Relaxed structures from a DFT study of these cases:
- an O vacancy with added 2 F near the interface of amorphous Al2O3 on amorphous InGaZnO4
- an O vacancy near the interface of amorphous Al2O3 on amorphous InGaZnO4

They can include metastable forms and reference structures, such as a clean host or a free molecule. Learned potentials proposed many of the starting structures, and made any amorphous part.

A periodic cell (Al52F2Ga20In20O157Zn20), relaxed in r2SCAN:
271
Lattice="11 0 0 0 11 0 0 0 25.6374" pbc="T T T"
O 7.588 9.466 0.235
Ga 8.288 3.752 0.326
O 0.288 9.914 0.257
In 2.566 3.944 0.514
O 5.707 7.171 0.64
Zn 6.926 0.234 0.666
Zn 3.557 0.531 0.685
Ga 5.699 5.293 1.082
O 8.969 5.328 1.088
In 3.585 7.506 1.082
O 1.399 7.712 1.125
In 9.425 9.087 1.084
O 5.88 3.22 1.187
In 10.954 6.137 1.165
O 3.844 5.38 1.319
O 3.095 2.194 1.637
O 9.069 2.66 1.621
O 3.368 9.789 1.579
Zn 10.972 2.883 1.654
O 0.405 0.966 1.763
Zn 1.494 9.631 1.845
O 0.933 4.457 2.174
O 5.825 0.274 2.326
O 9.679 7.516 2.538
O 8.839 10.558 2.538
Ga 5.839 2.092 2.581
O 6.414 5.545 2.867
Zn 8.466 5.785 2.96
Ga 10.414 0.283 3.145
O 4.347 7.692 3.084
Ga 2.88 2.004 3.434
Zn 8.88 2.83 3.539
O 0.446 9.701 3.503
In 4.337 9.87 3.464
O 1.116 6.698 3.688
O 7.183 2.041 3.848
O 4.63 2.661 3.891
Zn 5.025 4.674 3.988
Ga 1.364 4.852 3.963
Ga 10.787 7.944 3.965
O 2.948 0.33 4.13
In 7.467 10.906 4.226
O 1.657 2.979 4.346
O 9.361 4.524 4.252
Zn 2.934 7.099 4.286
In 6.082 7.318 4.302
O 6.091 9.384 4.446
O 10.116 1.435 4.543
O 3.233 5.16 4.556
O 7.969 6.886 5.024
Zn 1.66 10.153 5.027
O 3.027 8.815 5.135
Ga 5.739 2.386 5.518
O 6.197 4.197 5.542
Zn 0.131 2.891 5.643
O 8.825 10.079 5.621
O 10.707 8.08 5.757
O 0.855 4.865 5.872
O 6.638 0.884 6.004
In 8.305 4.97 5.968
O 5.078 6.787 6.105
In 2.8 4.012 6.355
O 4.141 2.296 6.567
In 9.839 0.501 6.707
Zn 0.326 6.493 6.729
In 8.742 8.216 6.655
O 0.909 10.71 6.728
In 3.937 8.267 6.95
Zn 2.755 0.878 7.09
O 9.728 2.614 7.061
O 1.508 2.5 7.161
O 4.186 10.36 7.341
Zn 5.66 5.35 7.35
O 9.447 6.235 7.38
O 1.81 7.615 7.589
In 6.402 10.8 7.731
O 7.445 4.413 7.802
O 7.03 8.772 7.783
Ga 0.858 9.222 7.858
O 3.989 4.485 8.023
O 8.449 0.39 8.34
In 8.071 2.547 8.535
Ga 4.378 2.688 8.534
O 10.148 8.888 8.465
O 6.046 1.878 8.627
In 0.25 3.047 8.761
Zn 8.554 5.507 9.017
O 3.322 1.143 9.098
O 4.213 8.279 9.075
O 5.93 6.082 9.231
Ga 3.875 10.169 9.245
O 10.955 1.048 9.341
O 1.952 9.716 9.335
Zn 2.238 7.537 9.564
In 6.328 8.116 9.641
O 9.479 3.829 9.665
O 5.686 10.38 9.856
Zn 1.637 0.513 10.033
O 1.645 3.903 10.029
Ga 9.983 7.905 10.052
O 8.311 7.06 10.2
In 9.383 0.162 10.343
Ga 4.68 5.27 10.279
O 4.505 3.403 10.381
O 0.464 6.895 10.369
Zn 6.024 1.324 10.53
O 7.947 1.705 10.62
O 3.184 6.358 10.756
Ga 2.853 3.021 11.194
O 9.744 9.333 11.24
O 2.16 1.396 11.642
In 1.146 5.3 11.618
In 9.181 2.976 11.708
O 3.409 9.358 11.753
Ga 4.228 7.493 11.922
O 5.438 5.913 11.964
Zn 7.528 6.326 11.955
O 5.915 8.451 11.965
O 5.222 1.193 12.238
O 10.068 0.928 12.343
Zn 5.055 10.298 12.305
O 0.038 3.502 12.366
O 8.252 4.657 12.467
O 2.776 4.202 12.594
Ga 0.823 1.289 12.876
Ga 9.808 8.954 13.05
O 8.324 7.78 13.208
Ga 2.285 9.135 13.238
Zn 4.379 4.853 13.359
O 0.541 8.284 13.388
O 3.255 7.389 13.452
Ga 6.017 2.004 13.637
O 0.357 5.62 13.563
O 7.89 2.192 13.74
O 5.939 3.818 13.831
Ga 6.71 8.442 13.764
O 1.477 10.768 13.782
O 6.301 10.196 14.049
Al 7.751 4.111 14.069
Al 10.992 3.978 14.157
O 0.498 2.199 14.439
Al 0.608 6.965 14.59
O 9.506 9.983 14.553
In 9.393 1.103 14.8
O 9.354 3.844 14.983
O 7.457 5.658 15.007
O 3.062 9.262 15.056
O 5.737 7.624 15.227
O 5.351 1.449 15.314
O 4.127 5.714 15.258
Al 3.603 7.532 15.269
Al 1.866 10.469 15.523
O 1.965 6.758 15.645
O 10.209 7.241 15.617
Al 6.214 10.942 15.647
O 3.067 3.342 15.725
O 0.78 4.266 15.847
Al 5.823 5.741 15.769
Al 2.489 5.029 15.983
Al 9.816 8.982 16.017
Al 1.349 2.517 16.072
Al 8.66 6.463 16.06
O 7.84 0.367 16.234
O 2.167 0.984 16.281
Al 4.594 2.737 16.338
O 8.179 8.233 16.351
O 0.443 9.693 16.351
O 5.763 4.088 16.497
O 10.398 1.917 16.642
Al 9.524 3.522 16.805
O 5.52 9.771 16.758
Al 6.492 8.238 16.896
O 3.947 7.688 17.246
O 8.829 5.163 17.282
O 7.884 2.863 17.457
O 6.603 6.373 17.459
O 2.739 10.202 17.727
Al 7.855 1.152 17.825
Al 6.943 4.367 17.785
O 2.511 5.218 17.771
Al 4.185 9.334 17.829
O 4.301 1.935 17.882
O 1.533 2.611 18.015
Al 2.631 1.065 18.117
Al 1.002 9.614 18.059
Al 2.755 6.87 18.305
O 10.325 3.561 18.508
O 1.411 7.975 18.547
Al 10.855 1.804 18.614
Al 1.185 4.321 18.625
O 10.2 9.109 18.579
O 6.44 0.525 18.663
O 6.776 8.621 18.662
O 0.85 0.232 18.818
O 9.283 0.833 18.808
F 5.493 4.43 18.94
O 0.163 5.795 18.853
Al 9.545 5.09 19.192
Al 7.234 7.016 19.179
Al 10.736 7.479 19.274
O 8.945 6.838 19.351
Al 5.102 1.538 19.479
F 7.737 4.569 19.452
O 4.552 9.329 19.621
Al 9.472 10.313 19.673
Al 6.357 10.016 19.811
O 3.33 0.923 19.875
O 3.509 6.706 19.917
O 1.877 4.255 20.326
O 0.444 1.944 20.429
O 6.074 6.421 20.361
O 6.036 2.736 20.536
O 7.981 10.184 20.527
Al 0.961 0.226 20.711
Al 4.86 7.754 20.743
Al 5.968 4.591 20.75
O 5.526 0.331 20.894
O 9.803 4.735 20.94
O 2.063 9.785 20.851
Al 3.754 10.492 20.936
O 0.116 7.495 21.003
Al 2.931 5.489 21.051
O 10.441 10.383 21.096
O 6.208 8.774 21.448
Al 1.296 3.012 21.474
O 4.334 4.566 21.646
Al 0.057 5.8 21.839
Al 1.665 8.203 21.781
Al 6.606 1.635 21.866
O 3.614 8.236 21.994
O 1.827 6.301 22.153
Al 7.585 9.613 22.151
O 8.282 2.328 22.272
O 7.147 4.832 22.255
Al 8.84 4.196 22.358
O 0.986 0.501 22.53
O 2.691 2.459 22.499
O 0.463 3.999 22.646
O 3.845 10.924 22.768
Al 4.134 3.363 22.945
Al 10.607 10.261 22.884
O 6.958 0.088 23.011
O 9.059 9.086 23.002
O 9.773 5.956 23.09
O 5.603 2.395 23.155
Al 2.457 0.859 23.314
O 0.772 8.881 23.282
O 5.022 6.424 23.564
Al 4.146 7.895 23.628
Al 6.578 5.744 23.68
Al 5.326 10.818 23.749
Al 9.271 7.471 23.777
Al 8.741 1.755 23.899
O 10.007 0.535 24.209
O 9.317 3.559 24.206
O 7.57 7.159 24.179
O 5.363 9.109 24.248
Al 0.102 3.941 24.337
O 4.053 3.475 24.707
O 2.832 8.037 24.758
O 2.146 0.539 24.976
Al 5.72 2.645 25.033
Al 1.05 8.399 25.019
O 6.688 4.599 25.083
O 5.196 0.804 25.232
O 7.511 1.947 25.184
O 1 5.156 25.214
O 10.268 7.673 25.235
Al 6.567 8.215 25.204
O 0.577 2.58 25.357
Al 0.447 0.746 25.53

A periodic cell (Al52F2Ga20In20O157Zn20), relaxed in r2SCAN:
271
Lattice="11 0 0 0 11 0 0 0 25.6374" pbc="T T T"
Ga 8.303 3.778 0.349
O 7.559 9.494 0.269
O 0.291 9.938 0.252
In 2.557 3.946 0.528
Zn 6.945 0.27 0.684
Zn 3.571 0.537 0.686
O 5.706 7.187 0.674
In 9.419 9.103 1.049
Ga 5.689 5.301 1.11
O 8.988 5.34 1.137
In 3.58 7.513 1.088
O 1.401 7.735 1.144
O 5.854 3.218 1.189
In 10.958 6.162 1.168
O 3.836 5.386 1.332
O 9.078 2.664 1.621
O 3.356 9.807 1.592
O 3.101 2.194 1.654
Zn 10.975 2.913 1.663
O 0.418 0.995 1.76
Zn 1.478 9.65 1.853
O 0.939 4.485 2.181
O 5.816 0.285 2.345
O 9.655 7.562 2.543
O 8.812 10.606 2.474
Ga 5.794 2.111 2.591
O 6.398 5.547 2.887
Zn 8.464 5.833 2.992
Ga 10.382 0.307 3.102
O 4.303 7.694 3.098
Ga 2.844 2.019 3.447
Zn 8.848 2.874 3.527
O 0.416 9.735 3.508
In 4.287 9.874 3.489
O 1.058 6.719 3.715
O 7.163 2.074 3.832
O 4.595 2.679 3.907
Zn 4.992 4.689 4.002
Ga 1.341 4.875 3.98
Ga 10.744 7.99 3.982
In 7.394 10.913 4.14
O 2.917 0.351 4.156
O 9.363 4.542 4.277
Zn 2.881 7.116 4.284
In 6.04 7.317 4.302
O 1.623 3.003 4.354
O 10.103 1.465 4.501
O 6.043 9.38 4.454
O 3.205 5.183 4.578
O 7.94 6.884 5.004
Zn 1.619 10.188 5.046
O 2.97 8.83 5.137
Ga 5.709 2.408 5.52
O 6.177 4.214 5.546
O 8.776 10.056 5.494
Zn 0.111 2.952 5.657
O 10.659 8.119 5.784
O 6.577 0.874 5.946
O 0.846 4.901 5.902
In 8.28 4.977 5.981
O 5.06 6.815 6.127
In 2.784 4.041 6.394
In 9.772 0.541 6.507
O 4.131 2.322 6.595
In 8.672 8.234 6.614
Zn 0.283 6.523 6.744
O 0.829 10.742 6.731
In 3.88 8.282 6.947
O 9.705 2.63 7.027
Zn 2.728 0.92 7.107
O 1.482 2.514 7.167
O 4.134 10.386 7.318
Zn 5.645 5.383 7.378
O 9.401 6.288 7.398
O 1.744 7.664 7.606
In 6.341 10.81 7.679
O 7.419 4.426 7.809
O 7.024 8.796 7.801
Ga 0.803 9.273 7.88
O 3.991 4.504 8.039
O 8.422 0.402 8.152
In 8.07 2.545 8.517
O 6.06 1.871 8.646
Ga 4.396 2.704 8.559
O 10.101 9.022 8.592
In 0.235 3.041 8.789
Zn 8.526 5.505 9.04
O 3.309 1.16 9.117
O 4.183 8.313 9.057
Ga 3.859 10.207 9.229
O 5.918 6.104 9.265
O 1.934 9.747 9.336
O 10.928 1.1 9.506
O 9.436 3.8 9.64
Zn 2.242 7.588 9.577
In 6.297 8.137 9.666
O 5.683 10.385 9.811
O 1.687 3.885 9.991
In 9.337 10.929 10.009
Zn 1.621 0.501 10.097
Ga 9.977 7.887 10.112
O 8.308 7.059 10.226
Ga 4.681 5.271 10.322
O 4.527 3.404 10.383
O 0.477 6.908 10.361
Zn 6.09 1.262 10.561
O 8.043 1.509 10.578
O 3.189 6.388 10.755
Ga 2.862 2.985 11.178
O 9.761 9.354 11.278
In 1.2 5.317 11.588
O 2.172 1.371 11.681
In 9.202 2.838 11.7
O 3.376 9.354 11.803
O 5.885 8.474 11.943
O 5.426 5.912 12.006
Zn 7.529 6.266 11.976
Ga 4.216 7.495 11.957
O 5.199 1.203 12.24
O 10.97 3.661 12.241
O 8.113 4.509 12.357
Zn 4.994 10.31 12.385
O 2.818 4.206 12.527
O 10.114 1.042 12.712
Ga 0.932 1.232 13.015
Ga 9.789 8.928 13.079
O 8.293 7.75 13.194
Ga 2.281 9.101 13.303
Zn 4.351 4.849 13.391
O 0.533 8.266 13.411
O 3.231 7.356 13.479
O 0.584 5.604 13.631
Ga 5.925 1.996 13.695
O 7.775 2.152 13.722
Ga 6.678 8.423 13.761
O 1.526 10.727 13.9
O 5.873 3.814 14.007
Al 0.08 3.973 14.032
Al 7.765 4.024 14.017
O 6.25 10.178 14.069
O 0.98 2.472 14.32
Al 0.631 6.972 14.649
O 9.478 9.95 14.556
In 9.318 1.087 14.755
O 9.454 3.725 14.801
O 7.519 5.546 14.974
O 3.129 9.228 15.103
O 5.714 7.569 15.154
O 4.113 5.678 15.288
Al 3.666 7.497 15.285
O 5.334 1.411 15.39
O 10.175 7.247 15.591
Al 1.948 10.426 15.641
Al 5.838 5.68 15.709
O 1.978 6.779 15.739
Al 6.22 10.886 15.689
O 3.083 3.385 15.796
O 0.682 4.256 16.039
Al 2.466 5.039 16.043
Al 9.817 8.989 16.01
Al 1.426 2.511 16.056
Al 8.589 6.52 16.081
O 7.852 0.338 16.22
O 2.258 0.99 16.293
Al 4.613 2.758 16.386
O 8.183 8.295 16.382
O 0.449 9.669 16.373
O 10.552 1.865 16.488
Al 9.846 3.574 16.628
O 5.747 4.101 16.728
O 5.604 9.691 16.842
Al 6.565 8.13 17.075
O 8.085 2.879 17.203
O 9.017 5.158 17.168
O 6.74 6.316 17.209
O 3.998 7.646 17.284
Al 7.301 4.46 17.494
O 2.724 10.167 17.678
Al 7.909 1.221 17.752
O 2.556 5.19 17.823
Al 4.181 9.309 17.801
O 4.291 1.967 17.918
O 1.565 2.578 18.043
Al 2.644 1.062 18.128
Al 0.978 9.595 18.083
Al 2.754 6.857 18.297
O 10.37 3.53 18.476
O 6.491 0.621 18.642
Al 10.899 1.793 18.605
Al 1.224 4.281 18.645
O 1.412 7.959 18.55
O 10.213 9.115 18.635
O 0.872 0.214 18.831
O 9.317 0.854 18.758
O 6.819 8.537 18.831
O 0.229 5.753 18.945
Al 9.57 5.055 19.132
F 7.633 4.537 19.245
O 9.006 6.786 19.216
Al 10.755 7.456 19.271
Al 5.113 1.609 19.463
O 4.527 9.385 19.586
Al 9.478 10.355 19.681
Al 6.348 10.084 19.802
O 3.319 0.94 19.88
O 3.502 6.694 19.915
Al 7.506 7.298 19.907
O 0.439 1.933 20.432
O 1.922 4.204 20.353
O 6.046 6.364 20.392
O 5.979 2.913 20.479
O 7.975 10.212 20.521
Al 0.963 0.219 20.723
Al 4.799 7.78 20.704
O 5.545 0.453 20.854
O 9.712 4.774 20.912
O 2.074 9.784 20.863
Al 3.755 10.528 20.917
Al 5.995 4.662 21.015
O 0.092 7.527 21.009
Al 2.905 5.494 21.067
O 10.429 10.409 21.122
O 6.067 8.893 21.414
Al 1.283 2.989 21.493
F 8.185 7.705 21.48
O 4.314 4.621 21.736
Al 0.009 5.828 21.795
Al 1.646 8.207 21.797
Al 6.608 1.668 21.85
O 3.575 8.165 22.007
O 1.77 6.275 22.145
Al 7.628 9.508 22.123
O 8.275 2.364 22.279
Al 8.899 4.213 22.405
O 7.193 4.864 22.366
O 1.005 0.511 22.536
O 2.676 2.477 22.542
O 0.354 3.957 22.618
O 3.872 10.931 22.743
Al 10.606 10.301 22.92
O 6.962 0.075 22.961
Al 4.111 3.378 22.99
O 5.611 2.445 23.135
O 9.794 5.962 23.115
O 9.092 9.223 23.165
Al 2.479 0.852 23.318
O 0.781 8.899 23.291
O 5.066 6.437 23.622
Al 4.15 7.886 23.635
Al 5.359 10.801 23.727
Al 6.628 5.789 23.785
Al 9.295 7.52 23.753
Al 8.734 1.773 23.908
O 10.044 0.616 24.234
O 9.316 3.574 24.248
O 7.608 7.207 24.239
Al 0.108 3.967 24.34
O 5.359 9.106 24.252
O 4.064 3.475 24.74
O 2.834 8.033 24.767
O 2.161 0.546 24.979
Al 5.717 2.633 25.043
Al 1.054 8.411 25.025
O 5.2 0.802 25.209
O 7.501 1.958 25.187
O 6.719 4.633 25.152
O 1.012 5.184 25.207
O 10.287 7.676 25.237
Al 6.558 8.241 25.237
O 0.625 2.623 25.372
Al 0.463 0.781 25.532

A periodic cell (Al52F2Ga20In20O157Zn20), relaxed in r2SCAN:
271
Lattice="11 0 0 0 11 0 0 0 25.6374" pbc="T T T"
O 0.279 9.94 0.232
O 7.506 9.485 0.313
Ga 8.28 3.751 0.35
In 2.529 3.923 0.527
Zn 6.937 0.272 0.695
Zn 3.571 0.523 0.683
O 5.64 7.162 0.681
In 9.403 9.084 0.97
Ga 5.658 5.279 1.11
O 8.961 5.309 1.139
In 10.91 6.163 1.111
In 3.528 7.482 1.1
O 1.359 7.732 1.138
O 5.844 3.206 1.194
O 3.805 5.353 1.361
O 9.062 2.64 1.628
O 3.329 9.806 1.605
O 3.104 2.176 1.665
Zn 10.953 2.919 1.671
O 0.414 0.998 1.758
Zn 1.448 9.648 1.831
O 0.904 4.501 2.178
O 5.794 0.279 2.362
O 9.635 7.558 2.51
O 8.793 10.591 2.451
Ga 5.754 2.106 2.594
O 6.378 5.543 2.886
Zn 8.449 5.829 2.979
Ga 10.354 0.302 3.076
O 4.27 7.69 3.104
Ga 2.821 2.011 3.453
Zn 8.825 2.87 3.526
O 0.398 9.739 3.499
In 4.256 9.872 3.497
O 1.045 6.725 3.738
O 7.131 2.083 3.834
O 4.57 2.684 3.918
Ga 10.72 7.992 3.949
Zn 4.965 4.689 3.99
Ga 1.319 4.88 3.972
In 7.368 10.906 4.112
O 2.906 0.361 4.203
O 1.6 3.009 4.346
O 9.347 4.537 4.275
Zn 2.859 7.118 4.302
In 6.017 7.314 4.284
O 10.086 1.459 4.488
O 6.016 9.377 4.464
O 3.187 5.184 4.59
O 7.92 6.884 4.985
Zn 1.582 10.181 5.041
O 2.949 8.836 5.149
Ga 5.714 2.414 5.506
O 6.16 4.228 5.546
O 8.744 10.056 5.477
Zn 0.105 2.951 5.652
O 10.634 8.127 5.759
O 6.581 0.88 5.942
O 0.834 4.9 5.911
In 8.263 4.984 5.968
O 5.055 6.822 6.129
In 2.778 4.05 6.399
In 9.753 0.537 6.477
O 4.14 2.335 6.602
In 8.648 8.232 6.575
Zn 0.271 6.539 6.716
O 0.807 10.745 6.734
In 3.875 8.289 6.943
O 9.717 2.619 7.033
Zn 2.742 0.923 7.081
O 1.49 2.51 7.166
O 4.14 10.392 7.318
Zn 5.639 5.378 7.362
O 9.385 6.304 7.385
O 1.728 7.676 7.608
In 6.343 10.814 7.667
O 7.42 4.42 7.802
O 7.026 8.805 7.795
Ga 0.798 9.287 7.891
O 8.424 0.405 8.144
O 3.988 4.512 8.056
In 8.079 2.544 8.512
O 6.067 1.866 8.647
Ga 4.401 2.702 8.554
O 10.104 9.044 8.624
In 0.239 3.036 8.784
Zn 8.532 5.507 9.021
O 3.316 1.16 9.118
O 4.181 8.316 9.055
Ga 3.862 10.214 9.224
O 5.92 6.105 9.255
O 1.939 9.755 9.345
O 10.928 1.12 9.561
O 9.438 3.805 9.641
Zn 2.238 7.598 9.573
In 6.297 8.135 9.646
O 5.684 10.377 9.827
O 1.702 3.872 9.991
In 9.344 10.912 9.987
Zn 1.631 0.515 10.101
Ga 9.976 7.887 10.121
O 8.306 7.055 10.224
Ga 4.67 5.268 10.295
O 4.543 3.4 10.382
O 0.476 6.909 10.365
Zn 6.105 1.267 10.55
O 8.059 1.502 10.586
O 3.188 6.395 10.752
Ga 2.883 2.979 11.183
O 9.734 9.348 11.296
In 1.22 5.311 11.567
O 2.194 1.367 11.696
In 9.209 2.84 11.702
O 3.403 9.347 11.807
Zn 7.514 6.253 11.94
O 5.431 5.908 11.988
Ga 4.228 7.489 11.956
O 5.911 8.46 11.963
O 5.226 1.205 12.236
O 10.976 3.667 12.227
Zn 5.035 10.307 12.349
O 8.137 4.527 12.395
O 2.845 4.214 12.521
O 10.133 1.058 12.753
Ga 0.955 1.24 13.033
Ga 9.807 8.912 13.087
O 8.32 7.703 13.232
Ga 2.313 9.125 13.308
Zn 4.368 4.869 13.403
O 0.57 8.274 13.384
O 3.276 7.353 13.5
O 0.627 5.601 13.62
Ga 5.941 2.027 13.674
O 7.795 2.167 13.761
Ga 6.714 8.423 13.754
O 1.547 10.737 13.922
O 5.891 3.833 14.006
Al 0.096 3.979 14.006
Al 7.776 4.034 14.046
O 6.274 10.171 14.059
O 1.027 2.507 14.314
Al 0.689 6.981 14.609
O 9.493 9.921 14.571
In 9.331 1.06 14.768
O 9.482 3.79 14.805
O 7.497 5.517 15.108
O 3.145 9.227 15.099
O 5.794 7.577 15.245
O 4.14 5.699 15.326
Al 3.651 7.502 15.316
O 5.347 1.445 15.37
O 10.245 7.248 15.568
O 1.99 6.776 15.741
Al 1.98 10.429 15.667
Al 6.216 10.926 15.656
O 3.105 3.405 15.809
Al 5.828 5.7 15.826
Al 8.71 6.491 16.026
Al 9.855 8.978 16.032
Al 1.452 2.513 16.057
O 0.701 4.257 16.075
Al 2.471 5.046 16.069
O 7.858 0.299 16.216
O 2.299 1 16.294
Al 4.622 2.759 16.397
O 8.227 8.225 16.377
O 0.478 9.667 16.38
O 10.581 1.856 16.454
Al 9.906 3.57 16.62
O 5.765 4.106 16.765
O 5.556 9.748 16.778
Al 6.541 8.217 16.922
O 8.128 2.819 17.163
O 9.034 5.149 17.164
O 3.995 7.655 17.286
Al 7.366 4.368 17.445
O 6.716 6.343 17.435
O 2.735 10.155 17.663
Al 7.927 1.17 17.757
O 2.566 5.202 17.842
Al 4.205 9.317 17.824
O 4.318 1.957 17.921
O 1.577 2.572 18.046
Al 2.663 1.057 18.138
Al 0.996 9.579 18.094
Al 2.766 6.866 18.332
O 10.373 3.511 18.476
O 6.513 0.591 18.649
Al 10.915 1.777 18.629
O 1.41 7.946 18.578
O 10.212 9.087 18.606
Al 1.234 4.279 18.652
O 6.741 8.549 18.703
O 0.891 0.203 18.827
O 9.34 0.817 18.755
O 0.216 5.746 18.943
F 7.659 4.514 19.201
Al 9.589 5.028 19.174
Al 7.245 6.932 19.182
O 8.964 6.757 19.252
Al 10.726 7.443 19.297
Al 5.141 1.582 19.471
O 4.525 9.37 19.598
Al 9.484 10.31 19.686
Al 6.362 10.016 19.837
O 3.34 0.921 19.875
O 3.507 6.69 19.939
O 6.025 6.299 20.312
O 0.452 1.92 20.429
O 1.922 4.198 20.356
O 5.992 2.899 20.48
O 7.997 10.111 20.515
Al 0.974 0.203 20.725
Al 4.827 7.757 20.741
O 5.562 0.429 20.854
O 9.727 4.732 20.932
O 2.082 9.772 20.852
Al 3.769 10.507 20.926
Al 5.98 4.636 21.047
O 0.072 7.501 21.031
Al 2.904 5.486 21.082
O 10.445 10.39 21.116
O 6.07 8.873 21.412
Al 1.299 2.968 21.5
O 4.305 4.606 21.748
Al 0.017 5.792 21.832
Al 1.648 8.201 21.799
Al 6.615 1.632 21.87
F 8.203 7.621 21.942
O 3.576 8.163 22.016
Al 7.665 9.4 22.126
O 1.772 6.273 22.154
O 8.272 2.354 22.284
Al 8.882 4.216 22.427
O 7.178 4.855 22.382
O 1.013 0.518 22.528
O 2.698 2.45 22.527
O 0.401 3.946 22.629
O 3.881 10.911 22.747
Al 10.615 10.316 22.933
O 6.965 0.05 22.956
Al 4.111 3.362 23
O 5.612 2.437 23.138
O 9.806 5.887 23.156
Al 2.49 0.835 23.317
O 0.811 8.921 23.274
O 9.115 9.318 23.252
O 5.073 6.436 23.587
Al 9.207 7.514 23.614
Al 4.14 7.875 23.648
Al 5.375 10.775 23.73
Al 6.63 5.792 23.803
Al 8.733 1.764 23.911
O 10.075 0.66 24.242
O 9.312 3.553 24.256
Al 0.094 3.985 24.339
O 5.348 9.086 24.27
O 7.613 7.16 24.372
O 4.051 3.462 24.746
O 2.814 8.003 24.772
O 2.159 0.556 24.979
Al 5.713 2.629 25.043
Al 1.024 8.393 24.998
O 6.685 4.601 25.148
O 5.199 0.791 25.21
O 7.496 1.948 25.193
O 1.016 5.195 25.199
O 10.266 7.665 25.157
Al 6.53 8.219 25.278
O 0.638 2.65 25.388
Al 0.465 0.798 25.532
